Relaxed surfaces of Co2PdMn2Sb2 (P-4m2)

Miller indices refer to the conventional cell with roughly a = 4.3 Å, c = 6.1 Å. A slab's termination, or an adsorbate's site, needn't be the most stable one. Unless it was free, the lattice is the bulk crystal's, which may come from another functional.

A (001) slab (4 Co, 4 Mn, 2 Pd and 4 Sb atoms, net moment 22 μB), relaxed in r2SCAN with the first 7 atoms held:
14
Lattice="4.2684 0 0 0 4.2684 0 0 0 25.1889" pbc="T T F"
Pd 0 0 6.014
Sb 0 2.134 7.451
Mn 2.134 0 7.562
Co 0 0 9.016
Co 2.134 2.134 9.016
Sb 2.134 0 10.547
Mn 0 2.134 10.481
Pd 0 0 12.141
Sb 0 2.134 13.728
Mn 2.134 0 13.844
Co 0 0 15.271
Co 2.134 2.134 15.277
Mn 0 2.134 16.664
Sb 2.134 0 16.865

A (001) slab with O added as an adsorbate (8 Co, 8 Mn, 1 O, 4 Pd and 8 Sb atoms, net moment 42.7 μB), relaxed in r2SCAN with the first 14 atoms held:
29
Lattice="4.2684 4.2684 0 -4.2684 4.2684 0 0 0 25.1889" pbc="T T F"
Sb -2.134 4.268 5.836
Sb 2.134 4.268 5.836
Mn 0 2.134 6.03
Mn 0 6.403 6.03
Co 0 0 7.429
Co -2.134 2.134 7.421
Co 2.134 2.134 7.421
Co 0 4.268 7.429
Mn -2.134 4.268 8.885
Mn 2.134 4.268 8.885
Sb 0 2.134 8.951
Sb 0 6.403 8.951
Pd 0 0 10.547
Pd 0 4.268 10.547
Sb 2.134 4.269 12.14
Mn 0 2.134 12.212
Sb -2.134 4.268 12.162
Mn 0 6.403 12.212
Co 2.134 2.137 13.673
Co 0.002 4.268 13.655
Co 4.266 4.268 13.655
Co 2.134 6.401 13.673
Mn 2.134 4.269 15.143
Sb 0 2.134 15.182
Mn -2.134 4.269 15.212
Sb 0 6.402 15.182
Pd 0.032 4.268 16.622
Pd 4.237 4.268 16.622
O -2.134 4.268 16.998

A (001) slab (8 Co, 8 Mn, 4 Pd and 8 Sb atoms, net moment 43.8 μB), relaxed in r2SCAN with the first 14 atoms held:
28
Lattice="4.2684 4.2684 0 -4.2684 4.2684 0 0 0 25.1889" pbc="T T F"
Sb -2.134 4.268 5.836
Sb 2.134 4.268 5.836
Mn 0 2.134 6.03
Mn 0 6.403 6.03
Co 0 0 7.429
Co -2.134 2.134 7.421
Co 2.134 2.134 7.421
Co 0 4.268 7.429
Mn -2.134 4.268 8.885
Mn 2.134 4.268 8.885
Sb 0 2.134 8.951
Sb 0 6.403 8.951
Pd 0 0 10.547
Pd 0 4.268 10.547
Sb -2.134 4.268 12.144
Sb 2.134 4.269 12.143
Mn 0 2.134 12.224
Mn 0 6.403 12.224
Co 0 0 13.66
Co -2.134 2.134 13.685
Co 2.134 2.135 13.685
Co 0 4.268 13.66
Mn -2.134 4.269 15.13
Mn 2.134 4.269 15.13
Sb 0 2.134 15.243
Sb 0 6.402 15.243
Pd 0.001 4.268 16.677
Pd 4.268 4.268 16.677
